Relaxed structures: R-3m NaHoS2(10-14) on Immm Rb2PtS2(001)

4 cells of NaHoS2(10-14) on 5 of Rb2PtS2(001), with [1-210] along [110]; the film is strained by +3.3% and +2.1% in the plane and −1.0% along its normal. The learned potential PET-MAD placed the film on the substrate, for up to three pairs of terminations. DFT then relaxed up to 6 Å on each side of the interface, with the rest of the substrate held and the rest of the film rigid, and the same atoms of each slab alone.

The interface (28 Ho, 28 Na, 25 Pt, 50 Rb and 106 S atoms), relaxed in r2SCAN+rVV10:
237
Lattice="3.6415 7.2623 0 -14.566 7.2623 0 0 0 56" pbc="T T F"
Rb -5.463 3.635 6.551
Rb -1.821 3.635 6.551
Rb 1.82 3.635 6.551
Rb -9.104 10.897 6.551
Rb -5.463 10.897 6.551
S -0.005 1.522 8.213
S -10.932 5.741 8.213
S -7.291 5.741 8.213
S -3.649 5.741 8.213
S -0.008 5.741 8.213
Pt -12.752 7.263 8.214
Pt -9.11 7.263 8.214
Pt -5.469 7.263 8.214
Pt -1.827 7.263 8.214
Pt 1.814 7.263 8.214
S -10.929 8.785 8.213
S -7.288 8.785 8.213
S -3.646 8.785 8.213
S -0.005 8.785 8.213
S -10.932 13.003 8.213
Rb -5.469 3.631 10.169
Rb -1.827 3.631 10.169
Rb 1.814 3.631 10.169
Rb -9.11 10.893 10.169
Rb -5.469 10.893 10.169
Rb 0.001 -0.001 11.248
Rb -10.923 7.261 11.248
Rb -7.282 7.261 11.248
Rb -3.64 7.261 11.248
Rb 0.001 7.261 11.248
S -1.821 2.104 13.148
Pt -7.283 3.631 13.148
Pt -3.641 3.631 13.148
Pt 0 3.631 13.148
S -9.104 5.158 13.148
S -5.462 5.158 13.148
S -1.821 5.158 13.148
S 1.821 5.158 13.148
S -12.745 9.367 13.148
S -9.104 9.367 13.148
S -5.462 9.367 13.148
S -1.821 9.367 13.148
Pt -10.924 10.893 13.148
Pt -7.283 10.893 13.148
S -9.104 12.42 13.148
Rb 0 0 15.025
Rb -10.925 7.262 15.025
Rb -7.283 7.262 15.025
Rb -3.641 7.262 15.025
Rb 0 7.262 15.025
Rb -5.462 3.631 16.166
Rb -1.821 3.631 16.166
Rb 1.821 3.631 16.166
Rb -9.104 10.893 16.166
Rb -5.462 10.893 16.166
S 0 1.527 18.044
S -10.924 5.736 18.044
S -7.283 5.736 18.044
S -3.641 5.736 18.044
S 0 5.736 18.044
Pt -12.745 7.262 18.044
Pt -9.104 7.262 18.044
Pt -5.462 7.262 18.044
Pt -1.821 7.262 18.044
Pt 1.821 7.262 18.044
S -10.924 8.789 18.044
S -7.283 8.789 18.044
S -3.641 8.789 18.044
S 0 8.789 18.044
S -10.924 12.998 18.044
Rb -5.462 3.631 19.921
Rb -1.821 3.631 19.921
Rb 1.821 3.631 19.921
Rb -9.104 10.893 19.921
Rb -5.462 10.893 19.921
Rb 0 0 21.062
Rb -10.925 7.262 21.062
Rb -7.283 7.262 21.062
Rb -3.641 7.262 21.062
Rb 0 7.262 21.062
S -1.821 2.104 22.939
Pt -7.283 3.631 22.939
Pt -3.641 3.631 22.939
Pt 0 3.631 22.939
S -9.104 5.158 22.939
S -5.462 5.158 22.939
S -1.821 5.158 22.939
S 1.821 5.158 22.939
S -12.745 9.367 22.939
S -9.104 9.367 22.939
S -5.462 9.367 22.939
S -1.821 9.367 22.939
Pt -10.924 10.893 22.939
Pt -7.283 10.893 22.939
S -9.104 12.42 22.939
Rb 0.002 0.004 24.848
Rb -3.641 7.253 24.842
Rb -10.924 7.258 24.853
Rb -7.281 7.261 24.887
Rb 0.002 7.258 24.868
Rb -5.458 3.627 25.941
Rb -1.818 3.628 25.923
Rb -12.74 10.891 25.922
Rb -9.094 10.877 25.947
Rb -5.459 10.893 25.922
S -3.63 8.768 27.813
S -10.913 13.008 27.819
S 0.007 1.506 27.911
S -10.921 5.734 27.862
S -7.273 5.736 27.937
S -3.655 5.743 27.864
S 0.018 5.738 27.915
Pt -9.097 7.242 27.907
Pt -1.818 7.244 27.887
Pt -12.733 7.261 27.883
Pt -5.462 7.266 27.92
Pt 1.828 7.259 27.904
S -10.895 8.771 27.871
S -0.006 8.766 27.894
S -7.299 8.767 27.971
Rb -1.837 3.65 29.421
Rb -12.669 10.818 29.448
Rb -5.462 10.82 29.445
Rb -5.495 3.625 29.562
Rb -9.091 11.025 29.609
Na -11.707 6.569 32.406
Na -2.643 6.583 32.372
S -3.711 9.35 32.419
S -5.502 5.609 32.524
S -12.822 9.298 32.519
S -10.991 12.82 32.478
S -6.972 10.922 32.611
Ho -0.718 0.915 32.689
S -1.511 3.622 32.662
S -8.785 7.292 32.678
S 0.314 7.271 32.686
Ho -6.188 8.217 32.669
Na -4.473 2.772 32.755
Ho 1.078 4.641 32.846
Ho -7.99 4.672 32.831
Na -10.038 10.004 32.766
S -0.875 1.044 35.318
S -6.329 8.333 35.301
Na -3.467 9.134 35.339
Ho -1.673 3.713 35.38
S -8.161 4.689 35.399
S 0.936 4.682 35.411
Na -5.238 5.548 35.361
S -11.502 6.368 35.42
S -2.404 6.361 35.421
Ho -8.938 7.361 35.384
Ho 0.156 7.352 35.385
Na -12.583 9.123 35.371
Ho -7.133 10.989 35.357
Na -10.705 12.794 35.35
S -4.232 2.731 35.461
S -9.688 9.999 35.46
S -1.708 3.73 38.095
S -8.991 7.361 38.095
S 0.113 7.361 38.095
S -7.17 10.992 38.095
Na -0.665 0.963 38.155
Ho -4.305 2.776 38.156
Na -7.948 4.594 38.155
Na 1.156 4.594 38.155
S -5.085 5.459 38.217
Ho -11.588 6.407 38.156
Ho -2.484 6.407 38.156
Na -6.127 8.225 38.155
S -12.368 9.09 38.217
S -3.264 9.09 38.217
Ho -9.767 10.039 38.156
S -10.547 12.721 38.217
S -4.391 2.798 40.867
Na -1.528 3.662 40.927
Ho -5.168 5.476 40.928
S -11.674 6.429 40.867
S -2.57 6.429 40.867
Na -8.811 7.293 40.927
Na 0.293 7.293 40.927
Ho -12.451 9.107 40.928
Ho -3.347 9.107 40.928
S -9.853 10.06 40.867
Na -6.99 10.924 40.927
Ho -10.63 12.738 40.928
S -0.485 0.896 40.989
S -7.768 4.527 40.989
S 1.335 4.527 40.989
S -5.948 8.158 40.989
S -5.254 5.498 43.639
S -12.537 9.129 43.639
S -3.433 9.129 43.639
S -10.716 12.76 43.639
Ho -0.568 0.913 43.7
Na -4.211 2.73 43.699
Ho -7.851 4.544 43.7
Ho 1.253 4.544 43.7
Na -11.494 6.361 43.699
Na -2.39 6.362 43.699
Ho -6.03 8.175 43.7
Na -9.673 9.993 43.699
S -1.348 3.595 43.761
S -8.631 7.227 43.761
S 0.473 7.227 43.761
S -6.81 10.858 43.761
S -0.65 0.96 46.433
S -7.933 4.591 46.433
S 1.171 4.591 46.433
S -6.112 8.222 46.433
S -4.032 2.653 46.496
Ho -1.41 3.613 46.511
Na -5.091 5.443 46.516
S -11.315 6.284 46.496
S -2.212 6.284 46.496
Ho -8.693 7.244 46.511
Ho 0.411 7.244 46.511
Na -12.374 9.074 46.516
Na -3.27 9.074 46.516
S -9.494 9.916 46.496
Ho -6.872 10.875 46.511
Na -10.553 12.705 46.516
Ho -4.215 2.745 49.123
Ho -11.498 6.376 49.123
Ho -2.394 6.376 49.123
Ho -9.677 10.007 49.123
S -1.589 3.698 49.229
S -8.872 7.329 49.229
S 0.231 7.329 49.229
S -7.052 10.96 49.229
Na -0.448 0.866 49.287
Na -7.731 4.497 49.287
Na 1.372 4.497 49.287
Na -5.911 8.129 49.287
S -4.878 5.346 49.385
S -12.161 8.977 49.385
S -3.058 8.977 49.385
S -10.341 12.609 49.385

The strained slab of R-3m NaHoS2(10-14) alone (28 Ho, 28 Na and 56 S atoms), relaxed in r2SCAN+rVV10:
112
Lattice="3.6415 7.2623 0 -14.566 7.2623 0 0 0 30.24" pbc="T T F"
S -5.529 5.639 6.698
S -12.813 9.268 6.698
S -3.708 9.27 6.698
S -10.993 12.9 6.698
Na -4.499 2.861 6.776
S -1.508 3.639 6.85
Na -11.784 6.489 6.777
Na -2.675 6.491 6.776
S -8.79 7.271 6.85
S 0.313 7.27 6.85
Na -9.961 10.12 6.776
S -6.969 10.902 6.85
Ho -0.721 0.973 6.967
Ho -8.003 4.606 6.967
Ho 1.1 4.604 6.967
Ho -6.182 8.237 6.967
Na -5.287 5.524 9.541
Na -12.57 9.157 9.543
Na -3.466 9.156 9.542
Na -10.75 12.787 9.543
S -0.898 1.061 9.563
S -4.252 2.74 9.63
Ho -1.688 3.727 9.553
S -8.181 4.693 9.563
S 0.923 4.692 9.563
S -11.534 6.371 9.63
S -2.431 6.371 9.63
Ho -8.971 7.359 9.552
Ho 0.132 7.358 9.553
S -6.36 8.324 9.563
S -9.714 10.003 9.63
Ho -7.15 10.99 9.553
Na -0.701 0.974 12.348
Ho -4.341 2.788 12.348
S -1.744 3.741 12.288
Na -7.984 4.605 12.348
Na 1.12 4.605 12.348
Ho -11.624 6.419 12.348
Ho -2.52 6.419 12.348
S -9.027 7.372 12.288
S 0.077 7.372 12.288
Na -6.163 8.236 12.348
Ho -9.803 10.05 12.348
S -7.206 11.004 12.288
S -5.121 5.47 12.41
S -12.404 9.101 12.41
S -3.3 9.101 12.41
S -10.583 12.732 12.41
S -4.427 2.81 15.06
Na -1.563 3.673 15.12
Ho -5.203 5.487 15.12
S -11.71 6.441 15.06
S -2.606 6.441 15.06
Na -8.846 7.305 15.12
Na 0.257 7.305 15.12
Ho -12.486 9.118 15.12
Ho -3.383 9.118 15.12
S -9.889 10.072 15.06
Na -7.026 10.936 15.12
Ho -10.666 12.75 15.12
S -0.521 0.907 15.182
S -7.804 4.539 15.182
S 1.299 4.539 15.182
S -5.984 8.17 15.182
S -5.289 5.509 17.831
S -12.572 9.14 17.831
S -3.469 9.14 17.831
S -10.752 12.771 17.831
Ho -0.604 0.925 17.892
Na -4.247 2.742 17.892
Ho -7.887 4.556 17.892
Ho 1.217 4.556 17.892
Na -11.53 6.373 17.892
Na -2.426 6.373 17.892
Ho -6.066 8.187 17.892
Na -9.709 10.004 17.892
S -1.384 3.607 17.954
S -8.667 7.238 17.954
S 0.437 7.238 17.954
S -6.846 10.869 17.954
S -0.686 0.972 20.626
S -7.969 4.603 20.626
S 1.135 4.603 20.626
S -6.148 8.234 20.626
S -4.068 2.665 20.689
Ho -1.446 3.625 20.704
Na -5.127 5.454 20.709
S -11.351 6.296 20.689
S -2.247 6.296 20.689
Ho -8.729 7.256 20.704
Ho 0.375 7.256 20.704
Na -12.41 9.086 20.709
Na -3.306 9.086 20.709
S -9.53 9.927 20.689
Ho -6.908 10.887 20.704
Na -10.589 12.717 20.709
Ho -4.251 2.757 23.316
Ho -11.534 6.388 23.316
Ho -2.43 6.388 23.316
Ho -9.713 10.019 23.316
S -1.625 3.709 23.421
S -8.908 7.34 23.421
S 0.195 7.34 23.421
S -7.088 10.971 23.421
Na -0.484 0.878 23.479
Na -7.767 4.509 23.479
Na 1.336 4.509 23.479
Na -5.947 8.14 23.479
S -4.914 5.358 23.578
S -12.197 8.989 23.578
S -3.094 8.989 23.578
S -10.377 12.62 23.578
